Relaxed structures from a DFT study of the Ni adatom on Ni/Si-terminated δ-Ni2Si(001)

They can include metastable forms and reference structures, such as a clean host or a free molecule. Learned potentials proposed many of the starting structures, and made any amorphous part.

The clean face (10 Ni and 6 Si atoms), relaxed in r2SCAN with the first 7 atoms held:
16
Lattice="3.6976 0 0 0 4.9316 0 0 0 24" pbc="T T F"
Si 2.773 3.897 6.5
Ni 2.773 1.624 6.881
Ni 0.924 3.308 7.722
Si 0.924 1.035 8.103
Ni 2.773 4.722 8.745
Ni 2.773 2.256 9.362
Si 0.924 3.501 10.004
Ni 0.924 0.861 10.382
Ni 2.773 4.096 11.247
Si 2.773 1.453 11.623
Ni 0.924 2.705 12.258
Ni 0.924 0.256 12.836
Si 2.773 4.014 13.576
Ni 2.773 1.726 13.924
Ni 0.924 3.372 14.689
Si 0.924 0.937 15.025

A slab (60 Ni and 36 Si atoms), relaxed in r2SCAN with the first 42 atoms held:
96
Lattice="11.0927 0 0 0 9.8632 0 0 0 24" pbc="T T F"
Si 2.773 3.897 6.5
Si 6.471 3.897 6.5
Si 10.168 3.897 6.5
Si 2.773 8.828 6.5
Si 6.471 8.828 6.5
Si 10.168 8.828 6.5
Ni 2.773 1.624 6.881
Ni 6.471 1.624 6.881
Ni 10.168 1.624 6.881
Ni 2.773 6.555 6.881
Ni 6.471 6.555 6.881
Ni 10.168 6.555 6.881
Ni 0.924 3.308 7.722
Ni 4.622 3.308 7.722
Ni 8.319 3.308 7.722
Ni 0.924 8.239 7.722
Ni 4.622 8.239 7.722
Ni 8.319 8.239 7.722
Si 0.924 1.035 8.103
Si 4.622 1.035 8.103
Si 8.319 1.035 8.103
Si 0.924 5.966 8.103
Si 4.622 5.966 8.103
Si 8.319 5.966 8.103
Ni 2.773 4.722 8.745
Ni 6.471 4.722 8.745
Ni 10.168 4.722 8.745
Ni 2.773 9.654 8.745
Ni 6.471 9.654 8.745
Ni 10.168 9.654 8.745
Ni 2.773 2.256 9.362
Ni 6.471 2.256 9.362
Ni 10.168 2.256 9.362
Ni 2.773 7.188 9.362
Ni 6.471 7.188 9.362
Ni 10.168 7.188 9.362
Si 0.924 3.501 10.004
Si 4.622 3.501 10.004
Si 8.319 3.501 10.004
Si 0.924 8.432 10.004
Si 4.622 8.432 10.004
Si 8.319 8.432 10.004
Ni 0.924 0.86 10.382
Ni 4.622 0.86 10.382
Ni 8.319 0.86 10.382
Ni 0.924 5.792 10.382
Ni 4.622 5.792 10.382
Ni 8.319 5.792 10.382
Ni 2.773 4.095 11.246
Ni 6.471 4.095 11.246
Ni 10.168 4.095 11.246
Ni 2.773 9.027 11.246
Ni 6.471 9.027 11.246
Ni 10.168 9.027 11.246
Si 2.773 1.453 11.622
Si 6.471 1.453 11.622
Si 10.168 1.453 11.622
Si 2.773 6.384 11.622
Si 6.471 6.384 11.622
Si 10.168 6.384 11.622
Ni 0.924 2.704 12.257
Ni 4.622 2.704 12.257
Ni 8.319 2.704 12.257
Ni 0.924 7.636 12.257
Ni 4.622 7.636 12.257
Ni 8.319 7.636 12.257
Ni 0.924 0.255 12.834
Ni 4.622 0.255 12.834
Ni 8.319 0.255 12.834
Ni 0.924 5.187 12.834
Ni 4.622 5.187 12.834
Ni 8.319 5.187 12.834
Si 2.773 4.014 13.576
Si 6.471 4.014 13.576
Si 10.168 4.014 13.576
Si 2.773 8.945 13.576
Si 6.471 8.945 13.576
Si 10.168 8.945 13.576
Ni 2.773 1.726 13.924
Ni 6.471 1.726 13.924
Ni 10.168 1.726 13.924
Ni 2.773 6.657 13.924
Ni 6.471 6.657 13.924
Ni 10.168 6.657 13.924
Ni 0.924 3.372 14.689
Ni 4.622 3.372 14.689
Ni 8.319 3.372 14.689
Ni 0.924 8.303 14.689
Ni 4.622 8.303 14.689
Ni 8.319 8.303 14.689
Si 0.924 0.936 15.023
Si 4.622 0.936 15.023
Si 8.319 0.936 15.023
Si 0.924 5.867 15.023
Si 4.622 5.867 15.023
Si 8.319 5.867 15.023

A slab (61 Ni and 36 Si atoms), relaxed in r2SCAN with the first 42 atoms held:
97
Lattice="11.0927 0 0 0 9.8632 0 0 0 24" pbc="T T F"
Si 2.773 3.897 6.5
Si 6.471 3.897 6.5
Si 10.168 3.897 6.5
Si 2.773 8.828 6.5
Si 6.471 8.828 6.5
Si 10.168 8.828 6.5
Ni 2.773 1.624 6.881
Ni 6.471 1.624 6.881
Ni 10.168 1.624 6.881
Ni 2.773 6.555 6.881
Ni 6.471 6.555 6.881
Ni 10.168 6.555 6.881
Ni 0.924 3.308 7.722
Ni 4.622 3.308 7.722
Ni 8.319 3.308 7.722
Ni 0.924 8.239 7.722
Ni 4.622 8.239 7.722
Ni 8.319 8.239 7.722
Si 0.924 1.035 8.103
Si 4.622 1.035 8.103
Si 8.319 1.035 8.103
Si 0.924 5.966 8.103
Si 4.622 5.966 8.103
Si 8.319 5.966 8.103
Ni 2.773 4.722 8.745
Ni 6.471 4.722 8.745
Ni 10.168 4.722 8.745
Ni 2.773 9.654 8.745
Ni 6.471 9.654 8.745
Ni 10.168 9.654 8.745
Ni 2.773 2.256 9.362
Ni 6.471 2.256 9.362
Ni 10.168 2.256 9.362
Ni 2.773 7.188 9.362
Ni 6.471 7.188 9.362
Ni 10.168 7.188 9.362
Si 0.924 3.501 10.004
Si 4.622 3.501 10.004
Si 8.319 3.501 10.004
Si 0.924 8.432 10.004
Si 4.622 8.432 10.004
Si 8.319 8.432 10.004
Ni 0.928 0.861 10.377
Ni 4.619 0.861 10.377
Ni 8.32 0.856 10.375
Ni 0.922 5.794 10.396
Ni 4.624 5.794 10.396
Ni 8.319 5.793 10.387
Ni 2.773 4.13 11.227
Ni 2.773 9.016 11.239
Ni 6.477 9.021 11.243
Ni 10.162 9.021 11.243
Ni 6.469 4.098 11.254
Ni 10.17 4.098 11.254
Si 2.773 1.429 11.631
Si 6.475 1.452 11.606
Si 10.164 1.452 11.606
Si 2.773 6.404 11.634
Si 6.468 6.379 11.637
Si 10.171 6.379 11.637
Ni 0.935 2.708 12.238
Ni 4.611 2.708 12.238
Ni 8.32 2.711 12.249
Ni 0.91 7.639 12.268
Ni 4.636 7.639 12.268
Ni 8.319 7.627 12.279
Ni 0.89 0.262 12.815
Ni 4.656 0.262 12.815
Ni 8.32 0.262 12.828
Ni 8.32 5.184 12.837
Ni 0.959 5.187 12.887
Ni 4.588 5.187 12.887
Si 2.773 3.792 13.466
Si 6.451 4.033 13.597
Si 10.188 4.033 13.597
Si 6.491 8.938 13.565
Si 10.149 8.938 13.565
Si 2.773 9 13.566
Ni 6.498 1.742 13.896
Ni 10.142 1.742 13.896
Ni 2.773 6.782 13.915
Ni 2.773 1.577 13.962
Ni 6.468 6.644 13.958
Ni 10.171 6.644 13.958
Ni 0.931 3.245 14.7
Ni 4.615 3.245 14.7
Ni 8.32 3.378 14.687
Ni 8.32 8.302 14.707
Ni 0.899 8.369 14.697
Ni 4.648 8.369 14.697
Si 0.849 0.905 15.039
Si 4.698 0.905 15.039
Si 8.32 0.925 15.026
Si 8.32 5.834 15.041
Si 0.94 6.007 15.065
Si 4.607 6.007 15.065
Ni 2.773 4.79 15.441

A slab (61 Ni and 36 Si atoms), relaxed in r2SCAN with the first 42 atoms held:
97
Lattice="11.0927 0 0 0 9.8632 0 0 0 24" pbc="T T F"
Si 2.773 3.897 6.5
Si 6.471 3.897 6.5
Si 10.168 3.897 6.5
Si 2.773 8.828 6.5
Si 6.471 8.828 6.5
Si 10.168 8.828 6.5
Ni 2.773 1.624 6.881
Ni 6.471 1.624 6.881
Ni 10.168 1.624 6.881
Ni 2.773 6.555 6.881
Ni 6.471 6.555 6.881
Ni 10.168 6.555 6.881
Ni 0.924 3.308 7.722
Ni 4.622 3.308 7.722
Ni 8.319 3.308 7.722
Ni 0.924 8.239 7.722
Ni 4.622 8.239 7.722
Ni 8.319 8.239 7.722
Si 0.924 1.035 8.103
Si 4.622 1.035 8.103
Si 8.319 1.035 8.103
Si 0.924 5.966 8.103
Si 4.622 5.966 8.103
Si 8.319 5.966 8.103
Ni 2.773 4.722 8.745
Ni 6.471 4.722 8.745
Ni 10.168 4.722 8.745
Ni 2.773 9.654 8.745
Ni 6.471 9.654 8.745
Ni 10.168 9.654 8.745
Ni 2.773 2.256 9.362
Ni 6.471 2.256 9.362
Ni 10.168 2.256 9.362
Ni 2.773 7.188 9.362
Ni 6.471 7.188 9.362
Ni 10.168 7.188 9.362
Si 0.924 3.501 10.004
Si 4.622 3.501 10.004
Si 8.319 3.501 10.004
Si 0.924 8.432 10.004
Si 4.622 8.432 10.004
Si 8.319 8.432 10.004
Ni 0.932 0.863 10.374
Ni 4.622 0.881 10.371
Ni 8.312 0.863 10.374
Ni 0.923 5.794 10.402
Ni 4.622 5.79 10.416
Ni 8.321 5.794 10.402
Ni 2.785 4.12 11.221
Ni 6.459 4.12 11.221
Ni 2.765 9.026 11.231
Ni 6.478 9.025 11.232
Ni 10.168 9.02 11.226
Ni 10.168 4.093 11.264
Si 2.777 1.447 11.624
Si 6.467 1.446 11.623
Si 10.168 1.459 11.594
Si 2.781 6.39 11.654
Si 6.462 6.39 11.654
Si 10.168 6.367 11.664
Ni 0.94 2.713 12.236
Ni 8.304 2.713 12.236
Ni 4.622 2.743 12.327
Ni 0.91 7.635 12.273
Ni 8.334 7.635 12.273
Ni 4.622 7.657 12.258
Ni 0.851 0.266 12.812
Ni 4.622 0.286 12.778
Ni 8.393 0.266 12.812
Ni 0.967 5.187 12.881
Ni 8.277 5.187 12.881
Ni 4.622 5.204 13.026
Si 2.819 3.788 13.457
Si 6.425 3.789 13.457
Si 10.168 8.868 13.531
Si 2.737 9.029 13.55
Si 10.168 4.066 13.629
Si 6.507 9.03 13.551
Ni 2.748 1.596 13.942
Ni 6.497 1.597 13.941
Ni 10.168 1.795 13.882
Ni 2.774 6.821 13.925
Ni 6.47 6.822 13.925
Ni 10.168 6.585 14.013
Ni 0.968 3.297 14.694
Ni 8.276 3.298 14.694
Ni 0.891 8.362 14.712
Ni 4.622 8.445 14.651
Ni 8.353 8.361 14.712
Si 0.858 0.925 15.036
Si 4.623 0.888 15.001
Si 8.386 0.925 15.037
Si 0.984 5.959 15.078
Si 8.26 5.959 15.078
Si 4.622 6.248 15.164
Ni 2.891 4.829 15.371
Ni 6.353 4.828 15.371

A slab (61 Ni and 36 Si atoms), relaxed in r2SCAN with the first 42 atoms held:
97
Lattice="11.0927 0 0 0 9.8632 0 0 0 24" pbc="T T F"
Si 2.773 3.897 6.5
Si 6.471 3.897 6.5
Si 10.168 3.897 6.5
Si 2.773 8.828 6.5
Si 6.471 8.828 6.5
Si 10.168 8.828 6.5
Ni 2.773 1.624 6.881
Ni 6.471 1.624 6.881
Ni 10.168 1.624 6.881
Ni 2.773 6.555 6.881
Ni 6.471 6.555 6.881
Ni 10.168 6.555 6.881
Ni 0.924 3.308 7.722
Ni 4.622 3.308 7.722
Ni 8.319 3.308 7.722
Ni 0.924 8.239 7.722
Ni 4.622 8.239 7.722
Ni 8.319 8.239 7.722
Si 0.924 1.035 8.103
Si 4.622 1.035 8.103
Si 8.319 1.035 8.103
Si 0.924 5.966 8.103
Si 4.622 5.966 8.103
Si 8.319 5.966 8.103
Ni 2.773 4.722 8.745
Ni 6.471 4.722 8.745
Ni 10.168 4.722 8.745
Ni 2.773 9.654 8.745
Ni 6.471 9.654 8.745
Ni 10.168 9.654 8.745
Ni 2.773 2.256 9.362
Ni 6.471 2.256 9.362
Ni 10.168 2.256 9.362
Ni 2.773 7.188 9.362
Ni 6.471 7.188 9.362
Ni 10.168 7.188 9.362
Si 0.924 3.501 10.004
Si 4.622 3.501 10.004
Si 8.319 3.501 10.004
Si 0.924 8.432 10.004
Si 4.622 8.432 10.004
Si 8.319 8.432 10.004
Ni 0.93 0.882 10.421
Ni 4.616 0.882 10.421
Ni 8.32 0.863 10.385
Ni 0.931 5.776 10.373
Ni 4.615 5.776 10.373
Ni 8.319 5.801 10.362
Ni 6.471 4.096 11.21
Ni 10.168 4.096 11.21
Ni 6.471 9.031 11.247
Ni 10.168 9.031 11.247
Ni 2.773 9.121 11.204
Ni 2.773 4.002 11.31
Si 6.463 1.442 11.643
Si 10.176 1.442 11.643
Si 2.773 6.303 11.624
Si 6.47 6.378 11.608
Si 10.169 6.379 11.608
Si 2.773 1.52 11.699
Ni 8.319 2.706 12.249
Ni 0.945 7.635 12.191
Ni 4.602 7.635 12.191
Ni 8.319 7.645 12.242
Ni 0.907 2.695 12.348
Ni 4.639 2.694 12.349
Ni 8.319 0.25 12.83
Ni 0.916 5.193 12.814
Ni 4.63 5.193 12.814
Ni 8.32 5.226 12.807
Ni 0.957 0.242 12.94
Ni 4.59 0.242 12.939
Si 2.773 8.655 13.369
Si 6.542 4.004 13.48
Si 10.097 4.005 13.48
Si 6.453 8.937 13.581
Si 10.186 8.938 13.582
Si 2.773 3.941 13.698
Ni 6.478 1.727 13.947
Ni 10.161 1.727 13.948
Ni 2.773 6.492 13.938
Ni 6.483 6.66 13.906
Ni 10.156 6.661 13.905
Ni 0.957 8.142 14.649
Ni 4.589 8.141 14.649
Ni 8.32 3.394 14.705
Ni 8.32 8.305 14.682
Ni 0.744 3.654 14.752
Ni 4.802 3.655 14.753
Si 1.069 1.415 14.909
Si 4.477 1.416 14.907
Si 8.319 0.931 15.029
Si 8.32 5.871 15.018
Ni 2.773 0.043 15.114
Si 0.895 5.897 15.066
Si 4.651 5.897 15.066
Ni 2.773 2.622 15.583

A slab (61 Ni and 36 Si atoms), relaxed in r2SCAN with the first 42 atoms held:
97
Lattice="11.0927 0 0 0 9.8632 0 0 0 24" pbc="T T F"
Si 2.773 3.897 6.5
Si 6.471 3.897 6.5
Si 10.168 3.897 6.5
Si 2.773 8.828 6.5
Si 6.471 8.828 6.5
Si 10.168 8.828 6.5
Ni 2.773 1.624 6.881
Ni 6.471 1.624 6.881
Ni 10.168 1.624 6.881
Ni 2.773 6.555 6.881
Ni 6.471 6.555 6.881
Ni 10.168 6.555 6.881
Ni 0.924 3.308 7.722
Ni 4.622 3.308 7.722
Ni 8.319 3.308 7.722
Ni 0.924 8.239 7.722
Ni 4.622 8.239 7.722
Ni 8.319 8.239 7.722
Si 0.924 1.035 8.103
Si 4.622 1.035 8.103
Si 8.319 1.035 8.103
Si 0.924 5.966 8.103
Si 4.622 5.966 8.103
Si 8.319 5.966 8.103
Ni 2.773 4.722 8.745
Ni 6.471 4.722 8.745
Ni 10.168 4.722 8.745
Ni 2.773 9.654 8.745
Ni 6.471 9.654 8.745
Ni 10.168 9.654 8.745
Ni 2.773 2.256 9.362
Ni 6.471 2.256 9.362
Ni 10.168 2.256 9.362
Ni 2.773 7.188 9.362
Ni 6.471 7.188 9.362
Ni 10.168 7.188 9.362
Si 0.924 3.501 10.004
Si 4.622 3.501 10.004
Si 8.319 3.501 10.004
Si 0.924 8.432 10.004
Si 4.622 8.432 10.004
Si 8.319 8.432 10.004
Ni 0.921 0.885 10.417
Ni 4.625 0.885 10.417
Ni 8.319 0.864 10.392
Ni 0.929 5.78 10.376
Ni 4.617 5.78 10.376
Ni 8.319 5.8 10.368
Ni 6.468 4.083 11.22
Ni 10.171 4.083 11.219
Ni 6.479 9.034 11.247
Ni 10.16 9.034 11.246
Ni 2.773 9.116 11.19
Ni 2.773 4.037 11.272
Si 2.773 6.317 11.626
Si 6.473 6.374 11.616
Si 10.165 6.374 11.617
Si 2.773 1.503 11.673
Si 6.462 1.45 11.658
Si 10.177 1.45 11.658
Ni 0.932 7.639 12.189
Ni 4.614 7.639 12.189
Ni 8.32 2.706 12.26
Ni 8.319 7.641 12.263
Ni 0.941 2.692 12.352
Ni 4.605 2.692 12.352
Ni 0.901 5.201 12.819
Ni 4.645 5.201 12.82
Ni 8.319 5.218 12.813
Ni 0.953 0.242 12.924
Ni 4.592 0.242 12.924
Ni 8.32 0.264 12.851
Si 2.773 8.657 13.344
Si 6.527 4.006 13.502
Si 10.112 4.006 13.502
Si 2.773 3.833 13.588
Si 6.455 8.94 13.58
Si 10.184 8.938 13.58
Ni 2.773 6.531 13.916
Ni 6.479 6.649 13.934
Ni 10.159 6.647 13.935
Ni 6.433 1.736 13.97
Ni 10.206 1.737 13.97
Ni 0.952 8.159 14.642
Ni 4.594 8.159 14.642
Ni 8.319 3.394 14.709
Ni 0.804 3.619 14.746
Ni 4.743 3.619 14.746
Ni 8.319 8.315 14.689
Si 1.237 1.491 14.835
Si 4.309 1.491 14.835
Si 8.32 0.978 15.02
Si 8.319 5.858 15.029
Ni 2.773 0.002 15.121
Si 0.904 5.928 15.097
Si 4.643 5.928 15.097
Ni 2.773 4.761 15.653

A slab (61 Ni and 36 Si atoms), relaxed in r2SCAN with the first 42 atoms held:
97
Lattice="11.0927 0 0 0 9.8632 0 0 0 24" pbc="T T F"
Si 2.773 3.897 6.5
Si 6.471 3.897 6.5
Si 10.168 3.897 6.5
Si 2.773 8.828 6.5
Si 6.471 8.828 6.5
Si 10.168 8.828 6.5
Ni 2.773 1.624 6.881
Ni 6.471 1.624 6.881
Ni 10.168 1.624 6.881
Ni 2.773 6.555 6.881
Ni 6.471 6.555 6.881
Ni 10.168 6.555 6.881
Ni 0.924 3.308 7.722
Ni 4.622 3.308 7.722
Ni 8.319 3.308 7.722
Ni 0.924 8.239 7.722
Ni 4.622 8.239 7.722
Ni 8.319 8.239 7.722
Si 0.924 1.035 8.103
Si 4.622 1.035 8.103
Si 8.319 1.035 8.103
Si 0.924 5.966 8.103
Si 4.622 5.966 8.103
Si 8.319 5.966 8.103
Ni 2.773 4.722 8.745
Ni 6.471 4.722 8.745
Ni 10.168 4.722 8.745
Ni 2.773 9.654 8.745
Ni 6.471 9.654 8.745
Ni 10.168 9.654 8.745
Ni 2.773 2.256 9.362
Ni 6.471 2.256 9.362
Ni 10.168 2.256 9.362
Ni 2.773 7.188 9.362
Ni 6.471 7.188 9.362
Ni 10.168 7.188 9.362
Si 0.924 3.501 10.004
Si 4.622 3.501 10.004
Si 8.319 3.501 10.004
Si 0.924 8.432 10.004
Si 4.622 8.432 10.004
Si 8.319 8.432 10.004
Ni 0.901 0.852 10.387
Ni 4.645 0.852 10.387
Ni 8.32 0.861 10.391
Ni 0.923 5.791 10.377
Ni 4.623 5.791 10.377
Ni 8.32 5.795 10.384
Ni 6.482 4.102 11.239
Ni 10.157 4.102 11.239
Ni 2.773 9.038 11.243
Ni 2.773 4.085 11.259
Ni 6.473 9.023 11.252
Ni 10.166 9.023 11.252
Si 2.773 1.465 11.527
Si 2.773 6.375 11.612
Si 6.474 6.388 11.627
Si 10.165 6.388 11.627
Si 6.477 1.442 11.652
Si 10.162 1.442 11.653
Ni 0.886 2.718 12.249
Ni 4.66 2.718 12.249
Ni 0.931 7.639 12.249
Ni 4.615 7.639 12.249
Ni 8.319 2.692 12.268
Ni 8.32 7.63 12.268
Ni 0.89 5.195 12.814
Ni 4.657 5.195 12.814
Ni 8.319 5.178 12.844
Ni 0.924 0.254 12.877
Ni 4.622 0.254 12.877
Ni 8.32 0.251 12.858
Si 6.467 3.973 13.568
Si 10.172 3.973 13.568
Si 2.773 4.139 13.61
Si 2.773 8.914 13.553
Si 6.465 8.922 13.578
Si 10.174 8.921 13.577
Ni 2.773 1.835 13.691
Ni 2.773 6.632 13.914
Ni 6.461 6.643 13.942
Ni 10.178 6.643 13.942
Ni 6.42 1.699 13.979
Ni 10.219 1.699 13.98
Ni 0.969 3.413 14.717
Ni 4.578 3.413 14.717
Ni 8.32 3.363 14.692
Ni 0.942 8.278 14.69
Ni 4.604 8.278 14.69
Ni 8.319 8.295 14.695
Si 8.319 0.972 15.027
Si 0.943 5.826 15.033
Si 4.603 5.825 15.033
Si 8.319 5.868 15.023
Si 1.058 0.988 15.065
Si 4.489 0.988 15.065
Ni 2.773 2.1 16.003

A slab (61 Ni and 36 Si atoms), relaxed in r2SCAN with the first 42 atoms held:
97
Lattice="11.0927 0 0 0 9.8632 0 0 0 24" pbc="T T F"
Si 2.773 3.897 6.5
Si 6.471 3.897 6.5
Si 10.168 3.897 6.5
Si 2.773 8.828 6.5
Si 6.471 8.828 6.5
Si 10.168 8.828 6.5
Ni 2.773 1.624 6.881
Ni 6.471 1.624 6.881
Ni 10.168 1.624 6.881
Ni 2.773 6.555 6.881
Ni 6.471 6.555 6.881
Ni 10.168 6.555 6.881
Ni 0.924 3.308 7.722
Ni 4.622 3.308 7.722
Ni 8.319 3.308 7.722
Ni 0.924 8.239 7.722
Ni 4.622 8.239 7.722
Ni 8.319 8.239 7.722
Si 0.924 1.035 8.103
Si 4.622 1.035 8.103
Si 8.319 1.035 8.103
Si 0.924 5.966 8.103
Si 4.622 5.966 8.103
Si 8.319 5.966 8.103
Ni 2.773 4.722 8.745
Ni 6.471 4.722 8.745
Ni 10.168 4.722 8.745
Ni 2.773 9.654 8.745
Ni 6.471 9.654 8.745
Ni 10.168 9.654 8.745
Ni 2.773 2.256 9.362
Ni 6.471 2.256 9.362
Ni 10.168 2.256 9.362
Ni 2.773 7.188 9.362
Ni 6.471 7.188 9.362
Ni 10.168 7.188 9.362
Si 0.924 3.501 10.004
Si 4.622 3.501 10.004
Si 8.319 3.501 10.004
Si 0.924 8.432 10.004
Si 4.622 8.432 10.004
Si 8.319 8.432 10.004
Ni 0.933 0.858 10.383
Ni 4.622 0.879 10.399
Ni 8.311 0.859 10.383
Ni 0.919 5.81 10.391
Ni 4.622 5.792 10.409
Ni 8.325 5.81 10.391
Ni 2.776 4.127 11.18
Ni 6.468 4.127 11.18
Ni 10.168 4.105 11.25
Ni 2.77 9.027 11.25
Ni 6.474 9.027 11.25
Ni 10.168 8.997 11.252
Si 10.168 1.436 11.609
Si 2.781 6.395 11.645
Si 6.463 6.394 11.645
Si 2.777 1.435 11.652
Si 6.468 1.435 11.652
Si 10.168 6.388 11.675
Ni 0.928 2.703 12.226
Ni 8.316 2.703 12.226
Ni 4.622 2.74 12.332
Ni 0.923 7.633 12.291
Ni 8.321 7.633 12.291
Ni 4.622 7.654 12.257
Ni 0.867 0.257 12.839
Ni 4.622 0.289 12.847
Ni 8.377 0.257 12.839
Ni 0.918 5.192 12.837
Ni 8.327 5.192 12.837
Ni 4.622 5.193 12.966
Si 2.733 3.842 13.368
Si 6.511 3.842 13.368
Si 10.168 4.029 13.616
Si 10.168 8.822 13.573
Si 2.758 9.023 13.591
Si 6.487 9.023 13.59
Ni 10.169 1.771 13.912
Ni 2.768 6.739 13.935
Ni 6.477 6.738 13.935
Ni 2.806 1.632 13.989
Ni 6.438 1.632 13.989
Ni 10.169 6.515 14.085
Ni 0.976 3.327 14.699
Ni 8.268 3.327 14.699
Ni 0.914 8.301 14.722
Ni 8.331 8.301 14.721
Ni 4.622 8.387 14.651
Si 4.622 2.775 14.842
Si 0.885 0.911 15.033
Si 8.36 0.911 15.033
Si 1.076 5.771 15.079
Si 8.169 5.772 15.079
Si 4.622 6.273 15.163
Ni 3.228 4.564 15.364
Ni 6.017 4.564 15.365
